Relaxed structures: Fm-3m K2O(111) on I41/amd BaCu2O2(100)

7 cells of K2O(111) on 2 of BaCu2O2(100), with [12-3] along [010]; the film is strained by −2.2% and −3.9% in the plane and +3.8% along its normal. The learned potential PET-MAD placed the film on the substrate, for up to three pairs of terminations. DFT then relaxed up to 6 Å on each side of the interface, with the rest of the substrate held and the rest of the film rigid, and the same atoms of each slab alone.

The interface (28 Ba, 56 Cu, 70 K and 91 O atoms), relaxed in r2SCAN+rVV10:
245
Lattice="-11.3854 0 0 -5.6927 -10.027 0 0 0 51.2" pbc="T T F"
Cu -11.384 -9.51 6.78
Cu -5.691 -9.51 6.78
Ba -14.232 -7.664 7.149
Ba -8.539 -7.664 7.149
O -11.387 -7.662 7.161
O -5.694 -7.662 7.161
Ba -11.382 -4.999 7.163
Ba -5.689 -4.999 7.163
Cu -9.961 -1.372 7.178
Cu -7.122 -1.372 7.182
Cu -4.268 -1.372 7.178
Cu -1.429 -1.372 7.182
O -14.236 -5.194 7.323
O -8.544 -5.194 7.323
O -11.388 -2.486 7.322
O -5.695 -2.486 7.322
O -8.541 -0.259 7.359
O -2.849 -0.259 7.359
Cu -8.539 -4.015 8.681
Cu -2.847 -4.015 8.681
Cu -11.386 -8.424 8.9
Cu -5.693 -8.424 8.9
O -14.233 -7.482 10.003
O -8.54 -7.482 10.003
Cu -12.804 -6.328 9.999
Cu -9.972 -6.329 9.999
Cu -7.112 -6.328 9.999
Cu -4.279 -6.329 9.999
O -11.387 -5.158 10.013
O -5.695 -5.158 10.013
O -8.538 -2.727 10.005
O -2.846 -2.727 10.005
Ba -11.386 -2.538 10.048
Ba -5.693 -2.538 10.048
O -11.388 -9.876 10.081
O -5.695 -9.876 10.081
Ba -8.539 -0.067 10.06
Ba -2.846 -0.067 10.06
Cu -11.385 -8.774 11.503
Cu -5.693 -8.774 11.503
Cu -8.539 -3.76 11.503
Cu -2.846 -3.76 11.503
O -11.385 -7.624 12.926
O -5.693 -7.624 12.926
Ba -14.232 -7.52 12.926
Ba -8.539 -7.52 12.926
Ba -11.385 -5.013 12.926
Ba -5.693 -5.013 12.926
O -8.539 -4.91 12.926
O -2.846 -4.91 12.926
O -11.385 -2.403 12.926
O -5.693 -2.403 12.926
Cu -9.962 -1.253 12.926
Cu -7.116 -1.253 12.926
Cu -4.269 -1.253 12.926
Cu -1.423 -1.253 12.926
O -8.539 -0.104 12.926
O -2.846 -0.104 12.926
Cu -11.385 -8.774 14.349
Cu -5.693 -8.774 14.349
Cu -8.539 -3.76 14.349
Cu -2.846 -3.76 14.349
O -11.385 -9.923 15.772
O -5.693 -9.923 15.772
O -14.232 -7.417 15.772
O -8.539 -7.417 15.772
Cu -12.809 -6.267 15.772
Cu -9.962 -6.267 15.772
Cu -7.116 -6.267 15.772
Cu -4.269 -6.267 15.772
O -11.385 -5.117 15.772
O -5.693 -5.117 15.772
O -8.539 -2.61 15.772
O -2.846 -2.61 15.772
Ba -11.385 -2.507 15.772
Ba -5.693 -2.507 15.772
Ba -8.539 0 15.772
Ba -2.846 0 15.772
Cu -11.385 -8.774 17.196
Cu -5.693 -8.774 17.196
Cu -8.539 -3.76 17.196
Cu -2.846 -3.76 17.196
O -11.385 -7.624 18.619
O -5.693 -7.624 18.619
Ba -14.232 -7.52 18.619
Ba -8.539 -7.52 18.619
Ba -11.385 -5.013 18.619
Ba -5.693 -5.013 18.619
O -8.539 -4.91 18.619
O -2.846 -4.91 18.619
O -11.385 -2.403 18.619
O -5.693 -2.403 18.619
Cu -9.962 -1.253 18.619
Cu -7.116 -1.253 18.619
Cu -4.269 -1.253 18.619
Cu -1.423 -1.253 18.619
O -8.539 -0.104 18.619
O -2.846 -0.104 18.619
Cu -5.688 -8.799 19.996
Cu -11.383 -8.69 20.121
Cu -2.848 -3.856 20.12
Cu -8.539 -3.782 20.055
O -14.206 -7.408 21.397
O -8.537 -7.446 21.445
Cu -4.273 -6.288 21.429
Ba -11.424 -2.547 21.45
Ba -5.657 -2.477 21.436
Ba -8.54 -0.072 21.402
Ba -8.541 -10 21.487
O -5.682 -9.867 21.455
Cu -9.946 -6.283 21.522
Cu -7.112 -6.322 21.488
Cu -12.787 -6.231 21.462
O -11.352 -5.119 21.492
O -5.701 -5.139 21.454
O -8.54 -2.667 21.496
O -11.383 -9.817 21.575
O -2.852 -2.764 21.593
Cu -5.704 -8.345 22.563
Cu -8.53 -3.883 22.872
Cu -2.829 -3.998 22.977
Cu -11.36 -8.766 23.084
Ba -14.191 -7.637 24.038
Ba -5.674 -5.046 24.14
O -8.465 -5.045 24.245
O -11.463 -2.37 24.213
Cu -1.502 -1.257 24.249
O -8.528 -0.285 24.233
O -2.919 -0.15 24.225
O -5.661 -2.507 24.296
Cu -9.966 -1.367 24.291
Cu -7.1 -1.407 24.287
Cu -4.282 -1.345 24.26
O -5.61 -7.663 24.364
O -14.25 -5.126 24.404
Cu -5.646 -9.514 24.614
O -11.426 -7.646 24.55
Ba -11.322 -4.904 24.621
Ba -8.494 -7.51 24.724
Cu -11.871 -8.192 26.233
K -8.659 -3.941 26.546
K -9.438 -9.753 26.834
K -13.578 -5.639 26.886
K -8.265 -0.473 27.032
K -5.531 -7.685 27.1
K -4.857 -3.116 27.072
K -12.113 -1.869 27.053
O -8.119 -7.362 27.272
O -11.27 -4.353 27.252
O -12.186 -8.567 27.946
K -10.361 -6.548 28.342
O -4.22 -5.633 28.343
O -16.21 -10 28.377
O -7.279 -2.742 28.362
O -3.161 -1.514 28.453
K -6.664 -5.222 28.92
K -7.279 -9.489 29.053
K -14.575 -8.038 29.104
K -9.756 -2.371 29.119
K -5.692 -0.867 29.146
K -2.467 -3.786 29.233
K -12.086 -8.455 30.899
K -16.218 -9.981 31.016
K -8.15 -7.116 31.005
K -4.13 -5.695 30.995
K -11.329 -4.347 31.005
K -7.263 -2.83 31.009
K -3.205 -1.364 31.057
O -14.548 -8.065 31.941
O -10.519 -6.628 31.948
O -9.775 -2.404 31.939
O -7.298 -9.437 31.963
O -6.532 -5.246 31.976
O -2.374 -3.798 31.973
O -5.67 -0.864 31.983
K -9.73 -9.024 32.916
K -5.664 -7.592 32.916
K -12.983 -6.16 32.916
K -8.917 -4.727 32.916
K -4.851 -3.295 32.916
K -12.17 -1.862 32.916
K -8.104 -0.43 32.916
K -7.281 -9.508 34.783
K -14.6 -8.076 34.783
K -10.534 -6.643 34.783
K -6.468 -5.211 34.783
K -2.401 -3.779 34.783
K -9.721 -2.346 34.783
K -5.654 -0.914 34.783
O -9.726 -9.026 35.752
O -5.66 -7.594 35.752
O -12.979 -6.161 35.752
O -8.913 -4.729 35.752
O -4.847 -3.296 35.752
O -12.166 -1.864 35.752
O -8.1 -0.431 35.752
K -16.236 -9.979 36.71
K -12.17 -8.547 36.71
K -8.104 -7.114 36.71
K -4.038 -5.682 36.71
K -11.357 -4.25 36.71
K -7.291 -2.817 36.71
K -3.224 -1.385 36.71
K -9.721 -9.031 38.578
K -5.654 -7.598 38.578
K -12.974 -6.166 38.578
K -8.907 -4.733 38.578
K -4.841 -3.301 38.578
K -12.16 -1.869 38.578
K -8.094 -0.436 38.578
O -16.226 -9.985 39.523
O -12.16 -8.552 39.523
O -8.094 -7.12 39.523
O -4.028 -5.687 39.523
O -11.347 -4.255 39.523
O -7.281 -2.823 39.523
O -3.214 -1.39 39.523
K -7.287 -9.505 40.495
K -14.606 -8.073 40.495
K -10.54 -6.641 40.495
K -6.474 -5.208 40.495
K -2.408 -3.776 40.495
K -9.727 -2.343 40.495
K -5.66 -0.911 40.495
K -16.209 -9.991 42.354
K -12.143 -8.559 42.354
K -8.077 -7.126 42.354
K -4.011 -5.694 42.354
K -11.33 -4.261 42.354
K -7.264 -2.829 42.354
K -3.197 -1.397 42.354
O -7.274 -9.509 43.308
O -14.593 -8.076 43.308
O -10.527 -6.644 43.308
O -6.46 -5.211 43.308
O -2.394 -3.779 43.308
O -9.713 -2.346 43.308
O -5.647 -0.914 43.308
K -9.71 -9.036 44.406
K -5.644 -7.604 44.406
K -12.963 -6.171 44.406
K -8.896 -4.739 44.406
K -4.83 -3.306 44.406
K -12.149 -1.874 44.406
K -8.083 -0.441 44.406

The strained slab of Fm-3m K2O(111) alone (70 K and 35 O atoms), relaxed in r2SCAN+rVV10:
105
Lattice="-11.3854 0 0 -5.6927 -10.027 0 0 0 30.72" pbc="T T F"
K -9.742 -9.014 6.746
K -5.677 -7.581 6.747
K -12.997 -6.148 6.746
K -8.93 -4.715 6.747
K -4.863 -3.283 6.748
K -12.184 -1.851 6.747
K -8.117 -0.421 6.745
O -16.244 -9.972 7.791
O -12.179 -8.539 7.789
O -8.112 -7.106 7.79
O -4.045 -5.674 7.792
O -11.365 -4.242 7.792
O -7.299 -2.809 7.791
O -3.232 -1.376 7.792
K -7.303 -9.49 8.747
K -14.621 -8.059 8.744
K -10.557 -6.627 8.744
K -6.49 -5.193 8.746
K -2.423 -3.76 8.748
K -9.744 -2.329 8.747
K -5.678 -0.895 8.745
K -16.228 -9.977 10.603
K -12.163 -8.545 10.603
K -8.097 -7.112 10.602
K -4.03 -5.681 10.602
K -11.349 -4.249 10.603
K -7.283 -2.816 10.601
K -3.218 -1.383 10.602
O -7.286 -9.498 11.565
O -14.604 -8.066 11.565
O -10.539 -6.633 11.565
O -6.472 -5.201 11.565
O -2.406 -3.768 11.565
O -9.725 -2.336 11.565
O -5.659 -0.903 11.565
K -9.727 -9.018 12.532
K -5.661 -7.586 12.532
K -12.98 -6.154 12.532
K -8.914 -4.721 12.532
K -4.848 -3.289 12.532
K -12.167 -1.856 12.532
K -8.101 -0.424 12.532
K -7.278 -9.502 14.399
K -14.597 -8.07 14.399
K -10.531 -6.637 14.399
K -6.464 -5.205 14.399
K -2.398 -3.772 14.399
K -9.717 -2.34 14.399
K -5.651 -0.908 14.399
O -9.723 -9.02 15.368
O -5.657 -7.588 15.368
O -12.976 -6.155 15.368
O -8.91 -4.723 15.368
O -4.843 -3.29 15.368
O -12.163 -1.858 15.368
O -8.096 -0.425 15.368
K -16.233 -9.973 16.327
K -12.167 -8.541 16.327
K -8.101 -7.109 16.327
K -4.034 -5.676 16.327
K -11.354 -4.244 16.327
K -7.287 -2.811 16.327
K -3.221 -1.379 16.327
K -9.717 -9.025 18.194
K -5.651 -7.592 18.194
K -12.97 -6.16 18.194
K -8.904 -4.727 18.194
K -4.838 -3.295 18.194
K -12.157 -1.863 18.194
K -8.091 -0.43 18.194
O -16.223 -9.979 19.139
O -12.157 -8.546 19.139
O -8.091 -7.114 19.139
O -4.024 -5.681 19.139
O -11.344 -4.249 19.139
O -7.277 -2.817 19.139
O -3.211 -1.384 19.139
K -7.284 -9.499 20.111
K -14.603 -8.067 20.111
K -10.537 -6.635 20.111
K -6.471 -5.202 20.111
K -2.404 -3.77 20.111
K -9.724 -2.337 20.111
K -5.657 -0.905 20.111
K -16.206 -9.985 21.97
K -12.14 -8.553 21.97
K -8.074 -7.12 21.97
K -4.008 -5.688 21.97
K -11.327 -4.255 21.97
K -7.26 -2.823 21.97
K -3.194 -1.391 21.97
O -7.27 -9.503 22.924
O -14.59 -8.07 22.924
O -10.523 -6.638 22.924
O -6.457 -5.205 22.924
O -2.391 -3.773 22.924
O -9.71 -2.341 22.924
O -5.644 -0.908 22.924
K -9.707 -9.03 24.022
K -5.64 -7.598 24.022
K -12.96 -6.165 24.022
K -8.893 -4.733 24.022
K -4.827 -3.3 24.022
K -12.146 -1.868 24.022
K -8.08 -0.435 24.022
